Relaxed surfaces of AuNi2Sn4 (R-3m)

Miller indices refer to the conventional cell with roughly a = 4.2 Å, c = 26.6 Å. A slab's termination, or an adsorbate's site, needn't be the most stable one. Unless it was free, the lattice is the bulk crystal's, which may come from another functional.

A (10-11) slab (2 Au, 4 Ni and 8 Sn atoms), relaxed in RPBE:
14
Lattice="4.3354 0 0 -2.1677 9.1566 0 0 0 20.8953" pbc="T T F"
Sn 2.168 1.349 7.509
Sn 0 5.237 7.649
Ni 0.001 2.609 8.47
Au 2.167 9.12 8.815
Ni 2.168 6.372 8.927
Sn 2.168 3.817 9.31
Sn 0 7.613 9.795
Sn 0 2.057 11.101
Sn 2.167 5.853 11.586
Ni 2.167 3.298 11.969
Au 2.169 0.55 12.081
Ni -0.001 7.061 12.426
Sn 0 4.433 13.246
Sn 2.167 8.321 13.387

A (10-11) slab with C added as an adsorbate (4 Au, 1 C, 8 Ni and 16 Sn atoms), relaxed in RPBE with the first 14 atoms held:
29
Lattice="8.6707 0 0 -2.1677 9.1566 0 0 0 20.8953" pbc="T T F"
Sn 2.168 1.349 6.259
Sn 6.504 1.349 6.259
Sn 0 5.237 6.399
Sn 4.336 5.237 6.399
Ni 0.001 2.609 7.22
Ni 4.336 2.609 7.22
Au 2.167 9.12 7.565
Au 6.502 9.12 7.565
Ni 2.168 6.372 7.677
Ni 6.504 6.372 7.677
Sn 2.168 3.817 8.06
Sn 6.503 3.817 8.06
Sn 0 7.613 8.545
Sn 4.335 7.613 8.545
Sn -0.019 1.708 9.712
Sn 4.342 2.278 9.968
Sn 2.13 5.938 10.364
Sn 6.548 5.942 10.372
Ni 1.784 3.423 10.791
Ni 6.836 3.413 10.815
Au 6.411 0.622 10.956
Au 2.256 0.696 10.973
C -0.023 3.506 11.091
Ni 4.335 7.121 11.173
Ni -0.001 7.25 11.218
Sn 4.346 4.53 12.099
Sn 6.487 8.453 12.203
Sn 2.179 8.398 12.256
Sn 0.003 5.003 12.76

A (10-11) slab with C added as an adsorbate (4 Au, 1 C, 8 Ni and 16 Sn atoms), relaxed in RPBE with the first 14 atoms held:
29
Lattice="8.6707 0 0 -2.1677 9.1566 0 0 0 20.8953" pbc="T T F"
Sn 2.168 1.349 6.259
Sn 6.504 1.349 6.259
Sn 0 5.237 6.399
Sn 4.336 5.237 6.399
Ni 0.001 2.609 7.22
Ni 4.336 2.609 7.22
Au 2.167 9.12 7.565
Au 6.502 9.12 7.565
Ni 2.168 6.372 7.677
Ni 6.504 6.372 7.677
Sn 2.168 3.817 8.06
Sn 6.503 3.817 8.06
Sn 0 7.613 8.545
Sn 4.335 7.613 8.545
Sn 0.002 2.01 9.794
Sn 4.337 2.011 9.815
Sn 2.204 5.875 10.348
Sn 6.469 5.872 10.349
Ni 2.185 3.304 10.704
Ni 6.493 3.292 10.711
Au 6.51 0.513 10.858
Au 2.164 0.671 11.065
Ni -0.001 6.943 11.163
Ni 4.337 7.058 11.25
Sn 0.001 4.268 11.971
Sn 4.343 4.342 12.033
C -0.003 8.217 12.483
Sn 2.23 8.208 12.62
Sn 6.438 8.215 12.624

A (10-11) slab (4 Au, 8 Ni and 16 Sn atoms), relaxed in RPBE with the first 14 atoms held:
28
Lattice="8.6707 0 0 -2.1677 9.1566 0 0 0 20.8953" pbc="T T F"
Sn 2.168 1.349 6.259
Sn 6.504 1.349 6.259
Sn 0 5.237 6.399
Sn 4.336 5.237 6.399
Ni 0.001 2.609 7.22
Ni 4.336 2.609 7.22
Au 2.167 9.12 7.565
Au 6.502 9.12 7.565
Ni 2.168 6.372 7.677
Ni 6.504 6.372 7.677
Sn 2.168 3.817 8.06
Sn 6.503 3.817 8.06
Sn 0 7.613 8.545
Sn 4.335 7.613 8.545
Sn -0.004 2.069 9.853
Sn 4.332 2.068 9.853
Sn 2.163 5.862 10.341
Sn 6.499 5.862 10.341
Ni 2.165 3.31 10.729
Ni 6.501 3.31 10.73
Au 2.165 0.571 10.845
Au 6.499 0.571 10.847
Ni -0.005 7.079 11.173
Ni 4.33 7.079 11.173
Sn -0.002 4.454 12.006
Sn 4.333 4.455 12.006
Sn 2.164 8.337 12.136
Sn 6.5 8.337 12.136

A (10-11) slab with CH3 added as an adsorbate (4 Au, 1 C, 3 H, 8 Ni and 16 Sn atoms), relaxed in RPBE with the first 14 atoms held:
32
Lattice="8.6707 0 0 -2.1677 9.1566 0 0 0 20.8953" pbc="T T F"
Sn 2.168 1.349 6.259
Sn 6.504 1.349 6.259
Sn 0 5.237 6.399
Sn 4.336 5.237 6.399
Ni 0.001 2.609 7.22
Ni 4.336 2.609 7.22
Au 2.167 9.12 7.565
Au 6.502 9.12 7.565
Ni 2.168 6.372 7.677
Ni 6.504 6.372 7.677
Sn 2.168 3.817 8.06
Sn 6.503 3.817 8.06
Sn 0 7.613 8.545
Sn 4.335 7.613 8.545
Sn 0.001 2.065 9.865
Sn 4.323 2.103 9.861
Sn 2.16 5.865 10.338
Sn 6.499 5.892 10.332
Ni 2.157 3.319 10.745
Ni 6.504 3.335 10.736
Au 2.173 0.589 10.911
Au 6.487 0.604 10.916
Ni -0.008 7.086 11.178
Ni 4.329 7.096 11.178
Sn -0.008 4.473 12.018
Sn 4.336 4.483 12.01
Sn 2.159 8.361 12.141
Sn 6.503 8.347 12.154
C 2.15 8.755 14.324
H 5.237 0.126 14.6
H 3.439 0.204 14.572
H 2.099 7.793 14.849
